Relaxed structures from a DFT study of gaseous AsMe2; name: dimethylarsenic

They can include metastable forms and fragments. An ion may have rearranged or come apart. Learned potentials proposed many of the starting structures.

The neutral form of AsMe2 (1 As, 2 C and 6 H atoms, doublet), relaxed in ωB97X-D3(BJ):
9
pbc="F F F"
As -1.198 0.502 -0.319
C 0.422 0.193 -1.38
H 1.259 0.76 -0.964
H 0.684 -0.868 -1.367
H 0.258 0.506 -2.411
C -0.463 -0.176 1.369
H -1.213 -0.104 2.157
H -0.163 -1.22 1.257
H 0.414 0.408 1.658

The cation of AsMe2 (1 As, 2 C and 6 H atoms, charge +1, singlet), relaxed in ωB97X-D3(BJ):
9
pbc="F F F"
As -1.121 0.437 -0.308
C 0.415 0.133 -1.387
H 1.353 0.2 -0.834
H 0.29 -0.917 -1.71
H 0.404 0.755 -2.281
C -0.447 -0.12 1.38
H -1.251 -0.388 2.065
H 0.319 -0.893 1.304
H 0.039 0.793 1.772

The anion of AsMe2 (1 As, 2 C and 6 H atoms, charge -1, singlet), relaxed in ωB97X-D3(BJ):
9
pbc="F F F"
As -1.25 0.515 -0.334
C 0.428 0.192 -1.381
H 1.269 0.779 -0.992
H 0.716 -0.866 -1.377
H 0.259 0.492 -2.421
C -0.461 -0.179 1.372
H -1.213 -0.103 2.165
H -0.165 -1.231 1.286
H 0.417 0.401 1.682
